Relaxed structures from a DFT study of these cases:
- interstitial W in Ni2Al3 (P-3m1)
- W on Al's site in Ni2Al3 (P-3m1)
- W on Ni's site in Ni2Al3 (P-3m1)

They can include metastable forms and reference structures, such as a clean host or a free molecule. Learned potentials proposed many of the starting structures, and made any amorphous part.

A periodic cell (Al108Ni72W), relaxed in r2SCAN:
181
Lattice="0 0 14.5981 0 13.878 4.866 -12.0187 6.939 -4.866" pbc="T T T"
Al -7.97 4.602 -3.168
Al -9.896 5.714 -1.686
Ni -2.023 1.168 -0.739
Ni -8.008 4.624 -0.708
Ni -4.006 4.626 -0.711
Ni -10.034 8.085 -0.717
Ni -6.001 8.098 -0.71
Ni -8.007 11.571 -0.71
Ni -10.016 15.034 -0.711
Al -6.009 3.47 0
Al -8.001 6.946 0.015
Al -4.005 6.94 0
Al -10.004 10.415 0.015
Al -6.006 10.41 0.006
Al -8.011 13.878 0
Ni -4.01 2.315 0.708
Ni -9.996 5.771 0.739
Ni -6.009 5.782 0.711
Ni -8.018 9.249 0.708
Ni -10.016 12.722 0.711
Al -2.122 1.225 1.686
Al -7.997 4.617 1.719
Al -4.008 4.637 1.71
Al 0 4.675 1.698
Al -9.997 8.106 1.72
Al -6.007 8.095 1.711
Al -2.005 8.096 1.71
Al -8.012 11.568 1.711
Al -4.009 11.564 1.71
Al -10.007 15.028 1.71
Al -6.009 15.032 1.71
W 0 0 2.433
Al -4.048 2.337 3.168
Al 0 2.451 3.18
Al -10.018 5.784 3.166
Al -6.009 5.785 3.156
Al -2.011 5.789 3.156
Al -4.007 9.25 3.155
Al -8.01 9.253 3.156
Al -10.014 12.721 3.156
Al -6.012 12.722 3.155
Al -8.011 16.18 3.156
Ni -1.985 1.146 4.149
Ni 0 11.542 4.127
Ni -8.013 4.626 4.154
Ni -4.012 4.632 4.156
Ni 0 4.631 4.158
Ni -10.014 8.096 4.151
Ni -6.011 8.095 4.152
Ni -2.003 8.095 4.155
Ni -8.014 11.564 4.152
Ni -4 11.568 4.158
Ni -10.013 15.026 4.156
Ni -6.009 15.035 4.155
Al -6.012 3.471 4.872
Al -2.015 3.476 4.881
Al -8.013 6.939 4.866
Al -4.008 6.939 4.866
Al 0 6.939 4.866
Al -10.016 10.408 4.866
Al -6.012 10.407 4.86
Al -2.015 10.402 4.851
Al -8.013 13.877 4.866
Al -4.017 13.871 4.851
Al -10.016 17.334 4.881
Al 0 0 5.064
Ni -4 2.31 5.574
Ni 0 2.336 5.605
Ni -10.014 5.782 5.581
Ni -6.011 5.783 5.58
Ni -2.003 5.783 5.577
Ni -4.012 9.246 5.576
Ni 0 9.247 5.574
Ni -8.013 9.252 5.578
Ni -10.016 12.719 5.58
Ni -6.018 12.72 5.576
Ni -1.985 12.732 5.583
Ni -8.012 16.191 5.577
Al -2.022 1.167 6.586
Al -8.01 4.625 6.576
Al -4.007 4.628 6.577
Al 0 4.644 6.585
Al -10.018 8.094 6.566
Al -6.009 8.093 6.576
Al -2.011 8.089 6.576
Al 0 11.427 6.552
Al -4.048 11.541 6.564
Al -8.014 11.566 6.576
Al -10.014 15.033 6.577
Al -6.019 15.031 6.576
Al -4.009 2.314 8.022
Al 0 2.31 8.032
Al -9.997 5.772 8.012
Al -6.007 5.783 8.021
Al -2.005 5.782 8.023
Al -4.008 9.241 8.023
Al 0 9.203 8.034
Al -7.997 9.261 8.013
Al -10.014 12.723 8.021
Al -6.019 12.725 8.023
Al -2.122 12.653 8.046
Al -8.014 16.19 8.023
Ni -2.005 1.157 9.017
Ni -8.018 4.629 9.024
Ni -4.005 4.625 9.018
Ni 0 4.625 9.02
Ni -9.996 8.107 8.993
Ni -6.009 8.096 9.021
Ni -2.006 8.087 9.022
Ni -8.012 11.565 9.021
Ni -4.01 11.563 9.024
Ni 0 11.586 9.015
Ni -10.016 15.037 9.018
Ni -6.018 15.037 9.022
Al 0 0 9.732
Al -6.006 3.468 9.726
Al -2.003 3.469 9.732
Al -8.001 6.932 9.717
Al -4.005 6.938 9.732
Al 0 6.935 9.738
Al -10.016 10.422 9.717
Al -6.009 10.409 9.732
Al -2.002 10.395 9.747
Al -8.013 13.879 9.732
Al -4.017 13.885 9.747
Al -10.016 17.348 9.732
Ni -4.005 2.313 10.444
Ni 0 2.315 10.447
Ni -10.034 5.793 10.449
Ni -6.001 5.78 10.442
Ni -2.003 5.78 10.446
Ni -8.008 9.254 10.44
Ni -4.006 9.252 10.443
Ni 0 9.259 10.44
Ni -10.013 12.73 10.442
Ni -6.009 12.721 10.443
Ni -8.014 16.192 10.446
Ni -2.023 12.71 10.471
Al -2 1.155 11.432
Al -4.004 4.627 11.442
Al 0 4.629 11.442
Al -5.999 8.092 11.442
Al -2.005 8.094 11.443
Al -9.896 8.164 11.418
Al -8.011 11.576 11.442
Al -10.014 15.035 11.442
Al -6.012 15.034 11.443
Al 0 11.543 11.452
Al -4.022 11.556 11.451
Al -4.022 2.322 12.879
Al 0 2.335 12.878
Al -5.999 5.786 12.889
Al -2.005 5.784 12.887
Al 0 9.249 12.888
Al -7.97 9.276 12.9
Al -4.004 9.251 12.889
Al -10.007 12.728 12.889
Al -6.009 12.724 12.889
Al -2 12.723 12.898
Al -8.012 16.189 12.887
Ni 0 4.619 13.89
Ni -2.003 8.098 13.884
Ni -4.005 11.565 13.886
Ni 0 11.563 13.883
Ni -6.007 15.034 13.884
Al 0 0 14.4
Al -2.002 3.483 14.583
Al 0 6.943 14.592
Al -2.003 10.409 14.598
Al -4.006 13.878 14.598
Al -10.004 17.341 14.583
Ni 0 2.292 15.315
Ni -2.006 5.791 15.308
Ni -4.005 9.253 15.312
Ni 0 9.253 15.31
Ni -6.007 12.722 15.312
Ni -2.005 12.721 15.313
Ni -8.007 16.185 15.308
Al 0 11.568 16.298
Al 0 9.234 17.745
Al -2.022 12.711 17.744

A periodic cell (Al107Ni72W), relaxed in r2SCAN:
180
Lattice="0 0 14.5981 0 13.878 4.866 -12.0187 6.939 -4.866" pbc="T T T"
Al -7.996 4.617 -3.149
Al -9.999 8.105 -3.142
Al -10.007 5.778 -1.701
Ni -2.002 1.156 -0.724
Ni -8.011 4.625 -0.71
Ni -4.01 4.631 -0.712
Ni -10.016 8.095 -0.716
Ni -6.009 8.097 -0.713
Ni -8.011 11.564 -0.713
Ni -10.013 15.029 -0.712
W 0 0 0
Al -6.012 3.471 0
Al -2.01 3.482 0
Al -8.012 6.941 0
Al -4.008 6.942 0
Al -10.014 10.408 0
Al -6.009 10.409 0
Al -8.011 13.875 0
Al -10.008 17.335 0
Ni -4.007 2.313 0.704
Ni -10.015 5.782 0.714
Ni -6.011 5.784 0.712
Ni -8.013 9.251 0.71
Ni -10.015 12.719 0.712
Al -2.02 1.166 1.724
Al -8.013 4.626 1.712
Al -4.01 4.628 1.71
Al 0 4.645 1.717
Al -10.017 8.095 1.709
Al -6.011 8.095 1.711
Al -2.006 8.097 1.711
Al -8.014 11.564 1.711
Al -4.011 11.562 1.713
Al -10.016 15.031 1.71
Al -6.009 15.031 1.711
Al -4.011 2.316 3.153
Al 0 2.322 3.165
Al -10.017 5.783 3.157
Al -6.011 5.783 3.155
Al -2.006 5.781 3.155
Al -8.013 9.252 3.154
Al -4.01 9.25 3.156
Al -10.016 12.72 3.155
Al -6.012 12.719 3.156
Al -8.016 16.189 3.155
Ni 0 11.566 4.142
Ni -2.002 1.156 4.15
Ni -8.013 4.627 4.156
Ni -4.008 4.625 4.153
Ni 0 4.627 4.156
Ni -10.015 8.096 4.152
Ni -6.011 8.094 4.154
Ni -2.005 8.09 4.154
Ni -8.014 11.564 4.154
Ni -4.007 11.565 4.162
Ni -10.017 15.034 4.153
Ni -6.015 15.035 4.154
Al 0 0 4.862
Al -6.009 3.47 4.866
Al -2.005 3.469 4.866
Al -8.012 6.937 4.866
Al -4.008 6.936 4.866
Al 0 6.936 4.866
Al -10.017 10.41 4.866
Al -6.012 10.407 4.866
Al -2.01 10.396 4.866
Al -8.016 13.878 4.866
Al -4.021 13.878 4.866
Al -10.017 17.346 4.866
Ni -4.005 2.312 5.576
Ni 0 2.314 5.58
Ni -10.016 5.783 5.582
Ni -6.009 5.781 5.579
Ni -2.003 5.78 5.578
Ni -4.01 9.247 5.578
Ni -8.011 9.253 5.576
Ni 0 9.251 5.57
Ni -10.017 12.722 5.579
Ni -6.015 12.721 5.578
Ni -2.002 12.722 5.59
Ni -8.014 16.192 5.578
Al -2.002 1.156 6.575
Al -8.008 4.623 6.579
Al -4.005 4.625 6.577
Al 0 4.626 6.578
Al -10.007 8.1 6.567
Al -6.009 8.092 6.577
Al -2.003 8.092 6.576
Al 0 11.546 6.59
Al -8.016 11.567 6.577
Al -4.023 11.556 6.583
Al -10.016 15.036 6.577
Al -6.012 15.037 6.576
Al -4.006 2.313 8.02
Al 0 2.312 8.023
Al -9.999 5.773 8.008
Al -6.006 5.78 8.022
Al -2.003 5.781 8.021
Al 0 9.246 8.019
Al -7.996 9.261 8.015
Al -4.003 9.25 8.021
Al -10.016 12.725 8.022
Al -6.009 12.725 8.021
Al -2.011 12.717 8.031
Al -8.014 16.192 8.021
Ni -2.004 1.157 9.018
Ni -8.012 4.626 9.028
Ni -4.004 4.625 9.02
Ni 0 4.625 9.022
Ni -10.017 8.095 9.008
Ni -6.003 8.096 9.02
Ni -2.002 8.095 9.019
Ni -8.009 11.57 9.02
Ni -4.007 11.564 9.022
Ni 0 11.566 9.016
Ni -10.015 15.037 9.02
Ni -6.009 15.036 9.019
Al 0 0 9.737
Al -6.007 3.468 9.732
Al -2.002 3.471 9.732
Al -7.998 6.939 9.732
Al -4.003 6.939 9.732
Al 0 6.939 9.732
Al -10.008 10.421 9.732
Al -6.007 10.41 9.732
Al -2.002 10.407 9.732
Al -8.011 13.881 9.732
Al -4.007 13.88 9.732
Al -10.014 17.348 9.732
Ni -4.007 2.314 10.442
Ni 0 2.312 10.448
Ni -6.003 5.782 10.444
Ni -2.002 5.783 10.445
Ni -8.012 9.252 10.436
Ni -4.004 9.253 10.444
Ni 0 9.253 10.442
Ni -10.013 12.727 10.444
Ni -6.008 12.723 10.444
Ni -2.004 12.721 10.446
Ni -8.011 16.192 10.445
Ni -10.017 5.783 10.456
Al -2.011 1.161 11.433
Al -4.003 4.628 11.443
Al 0 4.632 11.445
Al -6.006 8.098 11.443
Al -2.003 8.097 11.443
Al -8.009 11.567 11.443
Al -4.006 11.565 11.444
Al 0 11.566 11.441
Al -10.012 15.036 11.443
Al -6.008 15.034 11.443
Al -4.023 2.322 12.881
Al 0 2.332 12.874
Al -6.009 5.786 12.887
Al -2.003 5.786 12.888
Al -8.008 9.255 12.885
Al -4.005 9.253 12.887
Al 0 9.252 12.886
Al -10.012 12.72 12.887
Al -6.008 12.722 12.887
Al -2.002 12.722 12.889
Al -8.009 16.189 12.888
Ni 0 4.627 13.894
Ni -2.003 8.098 13.886
Ni -4.005 11.566 13.888
Ni 0 11.564 13.884
Ni -6.008 15.033 13.886
Al 0 6.942 14.598
Al -2.005 10.409 14.598
Al -4.007 13.876 14.598
Ni 0 2.312 15.322
Ni -2.005 5.788 15.31
Ni -4.008 9.253 15.311
Ni 0 9.251 15.308
Ni -6.009 12.72 15.311
Ni -2.002 12.722 15.314
Ni -8.009 16.186 15.31
Al 0 11.556 16.299
Al 0 9.233 17.747
Al -2.02 12.712 17.74

A periodic cell (Al107Ni72W), relaxed in r2SCAN:
180
Lattice="0 0 14.5981 0 13.878 4.866 -12.0187 6.939 -4.866" pbc="T T T"
Al -8.01 4.626 -3.157
Al -9.989 8.08 -3.176
Ni -1.998 1.159 -0.722
Ni -8.013 4.626 -0.713
Ni -4.008 4.627 -0.71
Ni -10.065 8.124 -0.733
Ni -6.009 8.096 -0.713
Ni -7.996 11.575 -0.711
Ni -10.015 15.034 -0.713
Al -6.012 3.47 -0.001
Al -2.006 3.471 0.013
Al -8.017 6.941 -0.006
Al -4.007 6.941 -0.001
Al -9.993 10.421 0.008
Al -6.006 10.409 0.007
Al -8.011 13.881 0.007
Al -10.015 17.346 -0.001
Ni -10.01 5.786 0.708
Ni -6.014 5.785 0.71
Ni -8.013 9.245 0.708
Ni -10.022 12.724 0.708
Al -8.012 4.626 1.711
Al -4.012 4.629 1.711
Al 0 4.657 1.69
Al -10.011 8.093 1.721
Al -6.009 8.095 1.711
Al -2.001 8.098 1.709
Al -8.011 11.566 1.709
Al -4.004 11.565 1.712
Al -10.016 15.035 1.711
Al -6.008 15.036 1.712
Al -4.017 2.33 3.154
W 0 2.313 3.177
Al -6.015 5.786 3.156
Al -2.023 5.784 3.154
Al -8.011 9.253 3.155
Al -4.007 9.251 3.154
Al -10.014 12.723 3.155
Al -6.007 12.723 3.153
Al -8.013 16.191 3.154
Al -10.025 19.642 3.154
Ni -1.953 1.185 4.133
Ni 0 4.569 4.133
Ni -4.023 4.636 4.155
Ni -10.01 8.092 4.161
Ni -6.01 8.097 4.155
Ni -2.003 8.095 4.153
Ni -8.013 11.565 4.151
Ni -4.005 11.564 4.153
Ni 0 11.563 4.156
Ni -10.014 15.033 4.155
Ni -6.01 15.036 4.153
Al -2.025 3.482 4.874
Al -8.012 6.938 4.869
Al -4.008 6.942 4.873
Al 0 6.934 4.86
Al -10.016 10.408 4.868
Al -6.009 10.409 4.863
Al -2.004 10.407 4.865
Al -8.012 13.878 4.863
Al -4.007 13.878 4.86
Al 0 13.875 4.879
Al -10.014 17.345 4.873
Ni 0 2.313 5.637
Ni -6.012 5.784 5.579
Ni -1.997 5.785 5.574
Ni 0 9.246 5.576
Ni -8.012 9.254 5.578
Ni -4.006 9.252 5.577
Ni -10.014 12.721 5.578
Ni -6.01 12.721 5.576
Ni -2.008 12.718 5.578
Ni -8.012 16.191 5.577
Ni -4.012 16.189 5.578
Al -8.014 4.626 6.578
Al -4.008 4.627 6.575
Al 0 4.632 6.587
Al -10.016 8.096 6.577
Al -6.011 8.097 6.578
Al -2.003 8.096 6.577
Al -8.011 11.566 6.576
Al -4.009 11.565 6.575
Al 0 11.559 6.577
Al -10.015 15.033 6.578
Al -6.01 15.032 6.575
Al -2.03 15.019 6.556
Al -4.008 2.314 8.021
Al 0 2.313 8.044
Al -10.018 5.783 8.021
Al -6.011 5.784 8.019
Al -2.005 5.784 8.021
Al 0 9.245 8.022
Al -8.014 9.254 8.021
Al -4.005 9.252 8.02
Al -10.015 12.719 8.021
Al -6.007 12.723 8.02
Al -1.994 12.703 8.02
Al -8.012 16.192 8.02
Al -10.015 19.659 8.021
Ni -4.005 4.626 9.017
Ni 0 4.632 9.027
Ni -10.02 8.098 9.01
Ni -6.009 8.097 9.019
Ni -2.004 8.094 9.021
Ni 0 11.546 9.021
Ni -8.011 11.566 9.022
Ni -4.006 11.565 9.019
Ni -10.014 15.034 9.019
Ni -6.009 15.035 9.019
Ni -8.014 18.504 9.021
Al 0 0.001 9.734
Al -6.01 3.47 9.729
Al -2.003 3.469 9.734
Al -8.012 6.939 9.726
Al -4.007 6.939 9.729
Al 0 6.94 9.735
Al -10.013 10.41 9.745
Al -6.007 10.409 9.731
Al -2.004 10.406 9.739
Al -8.011 13.88 9.731
Al -4.002 13.88 9.726
Al 0 13.852 9.74
Al -10.016 17.347 9.729
Al -6.012 17.348 9.739
Ni -4.007 2.315 10.444
Ni 0 2.313 10.448
Ni -10.011 5.779 10.444
Ni -6.008 5.782 10.442
Ni -2.005 5.782 10.444
Ni -8.007 9.25 10.444
Ni 0 9.249 10.445
Ni -4.006 9.252 10.443
Ni -10.015 12.728 10.444
Ni -6.004 12.724 10.442
Ni -2.009 12.725 10.44
Ni -8.013 16.191 10.443
Ni -4.006 16.184 10.44
Ni -10.017 19.659 10.444
Al -2.003 1.157 11.443
Al -4.008 4.627 11.442
Al 0 4.626 11.443
Al -6.008 8.093 11.441
Al -2.004 8.094 11.444
Al -8.007 11.568 11.443
Al -4.007 11.565 11.443
Al 0 11.563 11.441
Al -10.017 15.037 11.441
Al -6.01 15.034 11.443
Al -2.008 15.032 11.453
Al -4.005 2.315 12.887
Al 0 2.313 12.888
Al -6.012 5.784 12.886
Al -2.004 5.78 12.887
Al 0 9.25 12.885
Al -8.001 9.269 12.886
Al -4.007 9.253 12.886
Al -9.995 12.723 12.886
Al -6.003 12.725 12.888
Al -2.003 12.72 12.887
Al -8.012 16.19 12.886
Ni 0 4.62 13.876
Ni -2.005 8.095 13.885
Ni -4.005 11.565 13.887
Ni 0 11.566 13.884
Ni -6.009 15.036 13.887
Ni -2.008 15.031 13.893
Ni -8.014 18.503 13.885
Al 0 6.939 14.592
Al -2.003 10.408 14.595
Al -4.007 13.877 14.601
Ni -2.004 5.789 15.31
Ni -4.006 9.252 15.309
Ni 0 9.253 15.308
Ni -6.007 12.723 15.311
Ni -2.002 12.72 15.31
Ni -8.012 16.191 15.309
Ni 0 2.313 15.363
Al 0 11.563 16.309
Al 0 9.249 17.752
Al -2.001 12.722 17.753

A periodic cell (Al108Ni71W), relaxed in r2SCAN:
180
Lattice="0 0 14.5981 0 13.878 4.866 -12.0187 6.939 -4.866" pbc="T T T"
Al -8.008 4.628 -3.156
Al -9.956 8.061 -3.108
Ni -2.003 1.157 -0.72
Ni -4.04 4.645 -0.723
Ni -9.993 8.083 -0.672
Ni -6.01 8.101 -0.71
Ni -8.013 11.564 -0.711
Ni -10.011 15.031 -0.71
Al -8.005 6.935 0.008
Al -10.013 10.41 0.021
Al -6.008 10.409 0.002
Al -8.011 13.878 0.002
Ni -6.008 5.782 0.711
Ni -8.009 9.255 0.721
Ni -10.011 12.724 0.721
Al -8.013 4.627 1.712
Al -4.014 4.63 1.71
Al -10.007 8.091 1.727
Al -6.01 8.095 1.712
Al -1.999 8.099 1.71
Al -8.009 11.567 1.714
Al -4.014 11.559 1.706
Al -10.016 15.034 1.712
Al -6.019 15.031 1.706
Al 0 4.695 1.758
Al 0 2.313 3.193
Al -6.008 5.781 3.153
Al -2.018 5.795 3.167
Al -4.006 9.248 3.153
Al -8.011 9.255 3.157
Al -10.013 12.721 3.157
Al -6.011 12.72 3.153
Al -8.016 16.193 3.153
Al -10.013 19.641 3.167
Ni 0 11.526 4.143
Ni -8.011 4.624 4.152
Ni -4.005 4.625 4.155
Ni 0 4.652 4.194
Ni -10.014 8.095 4.15
Ni -6.007 8.095 4.152
Ni -2.008 8.092 4.156
Ni -8.011 11.566 4.157
Ni -4.015 11.556 4.15
Ni -10.015 15.036 4.152
Ni -6.021 15.031 4.15
Ni -8.018 18.501 4.156
Al -4.01 13.876 4.844
Al -6.01 3.47 4.868
Al -2.006 3.471 4.887
Al -8.009 6.937 4.854
Al -4.008 6.939 4.868
Al 0 6.947 4.874
Al -10.014 10.409 4.869
Al -6.011 10.407 4.867
Al -2.007 10.401 4.864
Al -8.014 13.878 4.867
Al -10.016 17.346 4.868
Al -6.018 17.348 4.864
Ni -4.01 2.316 5.587
Ni 0 2.313 5.579
Ni -6.008 5.782 5.576
Ni -2.007 5.785 5.587
Ni -8.007 9.252 5.575
Ni -4.007 9.253 5.576
Ni 0 9.253 5.577
Ni -10.013 12.727 5.575
Ni -6.006 12.723 5.573
Ni -2.014 12.709 5.58
Ni -8.012 16.19 5.576
Ni -4.023 16.188 5.58
Ni -10.016 19.656 5.587
Al -4.009 4.628 6.58
Al 0 4.636 6.593
Al -9.981 8.076 6.562
Al -6 8.092 6.572
Al -2.003 8.095 6.578
Al -8.009 11.567 6.577
Al -4.011 11.567 6.576
Al 0 11.557 6.576
Al -10.014 15.045 6.572
Al -6.01 15.03 6.576
Al -2.063 15 6.624
Al -4.007 2.316 8.023
Al 0 2.313 8.016
Al -6.007 5.781 8.019
Al -2.006 5.782 8.023
Al -7.982 9.238 8.012
Al -4.003 9.254 8.019
Al 0 9.254 8.019
Al -5.999 12.727 8.018
Al -2.006 12.702 8.033
Al -10.013 12.755 8.012
Al -8.009 16.193 8.019
Al -4.024 16.198 8.033
Al -10.018 19.658 8.023
Ni -4.008 4.627 9.023
Ni 0 4.628 9.016
Ni -10.016 8.096 9.012
Ni -5.998 8.092 9.016
Ni -2.004 8.097 9.018
Ni -7.979 11.584 9.009
Ni -4.001 11.562 9.022
Ni 0 11.566 9.021
Ni -10.012 15.046 9.016
Ni -6.009 15.04 9.022
Ni -2.025 15.022 9.06
Al -9.921 10.463 9.639
Al -6.008 3.468 9.733
Al -2.005 3.47 9.735
Al -8.008 6.937 9.71
Al -4.005 6.939 9.733
Al 0 6.943 9.72
Al -6.001 10.409 9.73
Al -2.003 10.407 9.734
Al -8.008 13.885 9.73
Al -4.013 13.874 9.74
Al -10.015 17.349 9.733
Al 0 13.875 9.753
Ni 0 2.313 10.421
Ni -6.012 5.784 10.439
Ni -2.006 5.788 10.441
Ni -7.996 9.249 10.446
Ni -4.007 9.251 10.442
Ni 0 9.253 10.442
Ni -10.01 12.737 10.446
Ni -6.01 12.721 10.443
Ni -8.014 16.191 10.442
Ni -10.012 19.656 10.441
Ni -2.003 12.717 10.453
Al -4.01 4.628 11.443
Al 0 4.666 11.428
Al -6.008 8.091 11.442
Al -2.005 8.106 11.438
Al -8.005 11.569 11.442
Al -4.006 11.566 11.444
Al 0 11.561 11.446
Al -10.019 15.038 11.442
Al -6.009 15.034 11.444
Al -8.004 18.498 11.438
Al -2.012 15.03 11.459
Al 0 2.313 12.755
Al -6.019 5.788 12.884
Al -2.006 5.816 12.878
Al -7.994 9.259 12.899
Al -4.009 9.254 12.885
Al 0 9.254 12.885
Al -10 12.734 12.899
Al -6.011 12.72 12.885
Al -2.001 12.719 12.889
Al -8.012 16.187 12.885
Al -9.988 19.641 12.878
Ni 0 4.626 13.878
Ni -2.006 8.107 13.882
Ni -4.008 11.563 13.884
Ni 0 11.563 13.889
Ni -6.011 15.034 13.884
Ni -2.005 15.034 13.882
Ni -8.004 18.495 13.882
Al -2.098 3.524 14.505
Al -4.011 6.946 14.596
Al 0 6.944 14.576
Al -2.004 10.41 14.6
Al -4.01 13.876 14.586
Al 0 13.876 14.601
Al -10.012 17.34 14.596
W 0 2.313 15.261
Ni -2.009 5.798 15.312
Ni 0 9.249 15.305
Ni -4.005 9.252 15.308
Ni -6.01 12.721 15.308
Ni -2.006 12.717 15.307
Ni -8.012 16.192 15.308
Ni -4.012 16.191 15.307
Ni -10.005 19.648 15.312
Al 0 11.561 16.309
Al -2.038 15.015 16.294
Al -2.031 12.702 17.744
Al -4.037 16.177 17.744
Al 0 9.24 17.75
Al 0 13.769 19.371
